Relaxed structures from a DFT study of HCOOH adsorbed on amorphous SiO2 with 4.1 F per nm²

They can include metastable forms and reference structures, such as a clean host or a free molecule. Learned potentials proposed many of the starting structures, and made any amorphous part.

A slab (CF6H8O56Si29), relaxed in r2SCAN+rVV10 with the first 34 atoms held:
100
Lattice="12.0481 0 0 -0.1842 12.0409 0 0 0 27" pbc="T T F"
H 6.495 8.504 5
H 1.397 2.37 5.221
H 5.891 4.253 5.189
H 11.44 11.547 5.236
O 0.269 11.591 5.618
O 0.771 2.226 5.933
O 8.161 3.645 6.092
H 10.633 4.226 6.212
Si 6.606 3.958 6.436
Si 6.571 8.685 6.449
Si 0.771 0.764 6.654
O 7.192 10.182 6.744
H 2.94 4.14 6.884
Si 9.444 3.98 7.027
O 5.941 2.668 7.147
O 7.549 7.546 7.092
O 5.076 8.57 7.086
O 2.237 0.405 7.21
O 6.488 5.182 7.481
O 9.145 0.083 7.704
O 11.695 0.874 7.784
O 9.067 5.368 7.81
O 3.884 10.753 7.875
O 9.703 2.679 7.951
Si 7.654 6.183 7.968
Si 7.948 10.878 8
Si 3.326 0.06 8.346
Si 10.2 1.178 8.301
Si 4.285 9.267 8.312
O 8.806 9.659 8.647
O 2.967 8.441 8.835
O 6.863 11.426 9.101
O 5.329 9.28 9.562
O 2.308 11.819 9.685
Si 3.015 4.292 8.33
O 2.995 5.885 8.482
O 4.466 1.175 8.639
Si 5.372 2.51 8.671
O 4.41 3.776 8.991
O 1.826 3.56 9.148
O 7.291 6.44 9.52
Si 2.839 7.029 9.582
O 6.58 2.656 9.761
O 10.345 1.09 9.9
Si 9.175 9.462 10.22
O 1.401 6.799 10.299
O 11.7 3.317 10.502
O 10.664 9.964 10.501
O 4.128 7.037 10.577
O 9.054 3.182 10.744
Si 1.265 3.303 10.651
O 8.99 7.946 10.728
Si 7.099 11.487 10.71
Si 10.46 2.369 10.897
H 4.781 4.391 10.881
Si 4.969 8.4 10.925
Si 7.628 2.44 10.979
Si 7.652 7.066 10.959
Si 1.977 0.274 11.13
O 7.949 0.863 11.057
O 8.151 10.345 11.097
O 1.827 1.895 11.218
O 0.302 11.761 11.303
O 6.4 7.941 11.524
O 1.684 4.559 11.622
O 4.476 2.209 11.655
O 5.85 11.336 11.73
Si 1.171 6.104 11.753
Si 11.42 10.56 11.793
O 4.728 4.439 11.856
O 3.997 9.258 11.884
O 7.984 5.909 12.029
C 4.525 3.211 12.325
O 0.251 9.318 12.337
O 2.691 11.588 12.267
O 10.749 1.821 12.378
O 11.702 6.1 12.353
O 7.191 2.809 12.502
O 1.931 7.149 12.752
O 10.387 11.227 12.87
Si 3.343 10.279 12.966
Si 10.325 0.69 13.442
H 4.407 3.233 13.417
Si 1.146 8.453 13.374
Si 5.893 11.381 13.37
Si 8.547 5.655 13.506
F 9.231 4.235 13.563
Si 7.45 1.892 13.83
O 6.244 0.83 13.938
O 8.808 1.022 13.868
Si 11.29 6.485 13.894
O 9.694 6.71 13.932
O 2.281 9.469 13.897
F 7.093 10.487 13.856
O 4.523 10.78 13.938
O 0.062 7.795 14.399
F 7.374 5.71 14.536
F 11.238 0.847 14.71
F 11.674 5.285 14.833
F 7.366 2.84 15.071

A slab (CF6H8O56Si29), relaxed in r2SCAN+rVV10 with the first 34 atoms held:
100
Lattice="12.0481 0 0 -0.1842 12.0409 0 0 0 27" pbc="T T F"
H 6.495 8.504 5
H 1.397 2.37 5.221
H 5.891 4.253 5.189
H 11.44 11.547 5.236
O 0.269 11.591 5.618
O 0.771 2.226 5.933
O 8.161 3.645 6.092
H 10.633 4.226 6.212
Si 6.606 3.958 6.436
Si 6.571 8.685 6.449
Si 0.771 0.764 6.654
O 7.192 10.182 6.744
H 2.94 4.14 6.884
Si 9.444 3.98 7.027
O 5.941 2.668 7.147
O 7.549 7.546 7.092
O 5.076 8.57 7.086
O 2.237 0.405 7.21
O 6.488 5.182 7.481
O 9.145 0.083 7.704
O 11.695 0.874 7.784
O 9.067 5.368 7.81
O 3.884 10.753 7.875
O 9.703 2.679 7.951
Si 7.654 6.183 7.968
Si 7.948 10.878 8
Si 3.326 0.06 8.346
Si 10.2 1.178 8.301
Si 4.285 9.267 8.312
O 8.806 9.659 8.647
O 2.967 8.441 8.835
O 6.863 11.426 9.101
O 5.329 9.28 9.562
O 2.308 11.819 9.685
Si 3.015 4.294 8.327
O 2.984 5.891 8.472
O 4.464 1.173 8.658
Si 5.36 2.522 8.666
O 4.404 3.778 8.956
O 1.82 3.578 9.155
O 7.3 6.449 9.521
Si 2.824 7.026 9.572
O 6.547 2.624 9.781
O 10.347 1.096 9.901
Si 9.174 9.472 10.222
O 1.386 6.813 10.291
O 11.725 3.301 10.535
O 10.657 9.994 10.501
O 4.117 7.028 10.586
O 9.048 3.184 10.739
Si 1.297 3.311 10.667
O 8.994 7.957 10.739
Si 7.099 11.495 10.709
Si 10.46 2.374 10.901
Si 4.966 8.404 10.922
Si 7.618 2.445 10.978
Si 7.658 7.071 10.96
Si 1.985 0.282 11.131
O 7.952 0.867 11.067
O 8.14 10.345 11.098
O 1.885 1.903 11.218
O 0.306 11.784 11.327
O 6.39 7.933 11.522
O 1.683 4.588 11.631
Si 1.149 6.122 11.748
O 5.841 11.348 11.723
Si 11.408 10.587 11.799
O 4.317 3.156 11.907
H 4.495 5.509 11.851
O 3.988 9.256 11.877
O 7.98 5.917 12.036
O 11.681 6.12 12.349
O 0.231 9.338 12.342
O 2.719 11.603 12.259
O 10.723 1.831 12.39
O 7.168 2.818 12.495
O 1.912 7.172 12.74
C 4.53 3.889 12.837
O 4.639 5.214 12.77
O 10.367 11.244 12.872
Si 3.344 10.281 12.962
Si 1.13 8.471 13.372
Si 5.891 11.384 13.364
Si 10.295 0.704 13.452
Si 8.534 5.664 13.518
F 9.212 4.241 13.577
Si 7.418 1.905 13.823
F 7.104 10.506 13.846
O 6.213 0.838 13.922
O 8.777 1.036 13.878
H 4.664 3.557 13.876
Si 11.28 6.499 13.895
O 9.683 6.719 13.942
O 2.27 9.486 13.889
O 4.531 10.761 13.934
O 0.052 7.809 14.399
F 7.363 5.724 14.546
F 11.201 0.855 14.726
F 11.672 5.296 14.827
F 7.317 2.853 15.065

A slab (CF6H8O56Si29), relaxed in r2SCAN+rVV10 with the first 34 atoms held:
100
Lattice="12.0481 0 0 -0.1842 12.0409 0 0 0 27" pbc="T T F"
H 6.495 8.504 5
H 1.397 2.37 5.221
H 5.891 4.253 5.189
H 11.44 11.547 5.236
O 0.269 11.591 5.618
O 0.771 2.226 5.933
O 8.161 3.645 6.092
H 10.633 4.226 6.212
Si 6.606 3.958 6.436
Si 6.571 8.685 6.449
Si 0.771 0.764 6.654
O 7.192 10.182 6.744
H 2.94 4.14 6.884
Si 9.444 3.98 7.027
O 5.941 2.668 7.147
O 7.549 7.546 7.092
O 5.076 8.57 7.086
O 2.237 0.405 7.21
O 6.488 5.182 7.481
O 9.145 0.083 7.704
O 11.695 0.874 7.784
O 9.067 5.368 7.81
O 3.884 10.753 7.875
O 9.703 2.679 7.951
Si 7.654 6.183 7.968
Si 7.948 10.878 8
Si 3.326 0.06 8.346
Si 10.2 1.178 8.301
Si 4.285 9.267 8.312
O 8.806 9.659 8.647
O 2.967 8.441 8.835
O 6.863 11.426 9.101
O 5.329 9.28 9.562
O 2.308 11.819 9.685
Si 3.014 4.3 8.33
O 3.001 5.895 8.468
O 4.47 1.163 8.662
Si 5.359 2.517 8.664
O 4.383 3.749 8.976
O 1.805 3.594 9.152
O 7.306 6.459 9.517
Si 2.851 7.024 9.581
O 6.529 2.618 9.797
O 10.339 1.087 9.901
Si 9.183 9.477 10.22
O 1.409 6.795 10.297
O 11.729 3.264 10.539
O 10.668 10.008 10.489
O 4.127 7.047 10.584
Si 1.296 3.311 10.663
O 9.004 7.963 10.738
Si 7.104 11.495 10.709
O 9.044 3.18 10.758
Si 10.452 2.357 10.91
Si 4.974 8.397 10.922
Si 7.609 2.444 10.989
Si 7.66 7.08 10.953
Si 2.001 0.289 11.132
O 7.956 0.869 11.058
O 8.154 10.353 11.099
O 1.962 1.924 11.221
O 0.315 11.815 11.335
O 6.409 7.952 11.526
O 1.669 4.567 11.65
O 5.855 11.358 11.739
Si 1.171 6.115 11.753
Si 11.428 10.593 11.785
O 4.006 9.266 11.882
O 8.009 5.92 12.018
O 4.76 4.621 12.19
O 11.695 6.125 12.348
O 0.268 9.346 12.305
O 2.737 11.615 12.261
O 10.722 1.815 12.397
O 7.139 2.792 12.507
O 1.923 7.164 12.756
O 10.389 11.226 12.873
Si 3.357 10.283 12.963
H 3.524 3.287 13.114
C 4.362 3.998 13.138
Si 1.141 8.477 13.358
Si 5.902 11.374 13.382
Si 10.294 0.681 13.453
F 9.239 4.22 13.543
Si 8.567 5.644 13.484
Si 7.419 1.885 13.835
O 8.768 0.996 13.856
Si 11.296 6.507 13.892
O 2.275 9.494 13.886
F 7.109 10.487 13.861
O 4.537 10.758 13.946
O 6.213 0.824 13.957
O 9.693 6.697 13.955
O 4.864 4.056 14.373
H 5.615 4.674 14.377
O 0.043 7.838 14.38
F 7.369 5.672 14.504
F 11.185 0.842 14.736
F 11.71 5.317 14.832
F 7.402 2.835 15.08

A slab (CF6H8O56Si29), relaxed in r2SCAN+rVV10 with the first 34 atoms held:
100
Lattice="12.0481 0 0 -0.1842 12.0409 0 0 0 27" pbc="T T F"
H 6.495 8.504 5
H 1.397 2.37 5.221
H 5.891 4.253 5.189
H 11.44 11.547 5.236
O 0.269 11.591 5.618
O 0.771 2.226 5.933
O 8.161 3.645 6.092
H 10.633 4.226 6.212
Si 6.606 3.958 6.436
Si 6.571 8.685 6.449
Si 0.771 0.764 6.654
O 7.192 10.182 6.744
H 2.94 4.14 6.884
Si 9.444 3.98 7.027
O 5.941 2.668 7.147
O 7.549 7.546 7.092
O 5.076 8.57 7.086
O 2.237 0.405 7.21
O 6.488 5.182 7.481
O 9.145 0.083 7.704
O 11.695 0.874 7.784
O 9.067 5.368 7.81
O 3.884 10.753 7.875
O 9.703 2.679 7.951
Si 7.654 6.183 7.968
Si 7.948 10.878 8
Si 3.326 0.06 8.346
Si 10.2 1.178 8.301
Si 4.285 9.267 8.312
O 8.806 9.659 8.647
O 2.967 8.441 8.835
O 6.863 11.426 9.101
O 5.329 9.28 9.562
O 2.308 11.819 9.685
Si 3.012 4.297 8.329
O 3.024 5.891 8.482
O 4.471 1.163 8.656
Si 5.359 2.514 8.661
O 4.379 3.745 8.991
O 1.795 3.596 9.136
O 7.31 6.454 9.521
Si 2.838 7.03 9.579
O 6.534 2.623 9.782
O 10.343 1.1 9.902
Si 9.186 9.482 10.22
O 1.388 6.803 10.271
O 11.725 3.287 10.539
O 10.664 10.028 10.487
O 4.117 7.042 10.61
Si 1.293 3.318 10.655
O 9.014 7.964 10.735
Si 7.105 11.494 10.709
O 9.039 3.187 10.753
Si 10.451 2.372 10.909
Si 4.961 8.428 10.94
Si 7.608 2.445 10.979
Si 7.663 7.096 10.953
Si 1.997 0.296 11.133
O 7.957 0.871 11.053
O 8.153 10.352 11.098
O 1.953 1.93 11.199
O 0.309 11.824 11.336
O 6.41 7.978 11.498
O 1.693 4.589 11.615
Si 1.147 6.122 11.73
O 5.854 11.351 11.73
O 3.943 9.329 11.8
Si 11.408 10.617 11.794
O 7.96 5.943 12.039
H 4.494 5.77 12.065
O 11.68 6.108 12.332
O 0.222 9.36 12.328
O 2.722 11.641 12.278
O 10.719 1.841 12.399
O 7.093 2.81 12.473
O 1.899 7.181 12.716
O 4.558 5.263 12.899
O 10.359 11.264 12.866
Si 3.34 10.291 12.955
Si 1.125 8.485 13.351
Si 5.895 11.371 13.374
Si 10.263 0.717 13.455
F 9.194 4.234 13.544
Si 8.536 5.667 13.507
O 8.739 1.061 13.848
Si 7.367 1.917 13.813
O 4.717 7.336 13.767
O 6.186 0.829 13.932
C 4.657 6.142 13.901
Si 11.287 6.496 13.879
O 9.691 6.709 13.934
O 2.256 9.502 13.872
F 7.12 10.513 13.856
O 4.536 10.739 13.928
O 0.049 7.814 14.375
F 7.38 5.721 14.557
F 11.142 0.863 14.747
F 11.689 5.296 14.811
H 4.681 5.619 14.865
F 7.287 2.873 15.049
